Relaxed surfaces of S6W6PoSe5 (C2/m)

Miller indices refer to the conventional cell with roughly a = 5.6 Å, b = 9.8 Å, c = 26.3 Å, beta = 90.0°. A slab's termination, or an adsorbate's site, needn't be the most stable one. Unless it was free, the lattice is the bulk crystal's, which may come from another functional.

A (001) slab (2 Po, 12 S, 10 Se and 12 W atoms), relaxed in r2SCAN+D4 with the first 18 atoms held:
36
Lattice="5.6447 0 0 2.8223 4.8885 0 0 0 37.7741" pbc="T T F"
S 1.878 1.629 14.036
S 4.7 3.259 14.036
S 4.701 0 14.085
W 0.959 0 15.564
W 3.748 1.649 15.563
W 6.571 3.24 15.563
Se 1.878 1.63 17.254
Se 4.7 3.259 17.254
Po 4.7 0 17.606
Se 0.945 0 20.851
Se 3.756 1.636 20.851
Se 6.578 3.253 20.851
W 4.7 0 22.534
W 1.878 1.629 22.543
W 4.7 3.259 22.543
S 0.935 0 24.059
S 3.761 1.627 24.06
S 6.583 3.261 24.06
Po 0.94 0 7.354
Se 3.762 1.63 7.724
Se 6.584 3.259 7.724
W 4.684 0 9.408
W 1.89 1.646 9.409
W 4.712 3.243 9.409
S 0.939 0 10.889
S 3.762 1.629 10.936
S 6.585 3.259 10.936
S 4.7 0 27.198
S 1.878 1.63 27.198
S 4.7 3.259 27.198
W 0.937 0 28.718
W 3.76 1.63 28.718
W 6.582 3.259 28.718
Se 4.7 0 30.407
Se 1.878 1.629 30.407
Se 4.7 3.259 30.407

A (001) slab (2 Po, 12 S, 10 Se and 12 W atoms), relaxed in r2SCAN+D4:
36
Lattice="5.6447 0 0 2.8223 4.8885 0 0 0 37.8829" pbc="T T F"
S 4.705 0 7.364
S 1.879 1.627 7.364
S 4.701 3.261 7.364
W 0.94 0 8.891
W 3.762 1.629 8.882
W 6.584 3.259 8.882
Se 4.695 0 10.575
Se 1.884 1.636 10.575
Se 4.706 3.253 10.575
Po 0.94 0 13.822
Se 3.762 1.63 14.174
Se 6.584 3.259 14.174
W 4.68 0 15.865
W 1.892 1.649 15.865
W 4.714 3.24 15.865
S 0.939 0 17.343
S 3.762 1.629 17.393
S 6.585 3.259 17.393
S 4.701 0 20.54
S 1.878 1.629 20.49
S 4.7 3.259 20.49
W 0.96 0 22.018
W 3.748 1.649 22.018
W 6.571 3.24 22.018
Se 1.878 1.63 23.709
Se 4.7 3.259 23.709
Po 4.7 0 24.061
Se 0.945 0 27.308
Se 3.756 1.636 27.308
Se 6.578 3.253 27.308
W 4.7 0 28.992
W 1.878 1.629 29.001
W 4.7 3.259 29.001
S 0.935 0 30.519
S 3.761 1.627 30.519
S 6.583 3.261 30.519
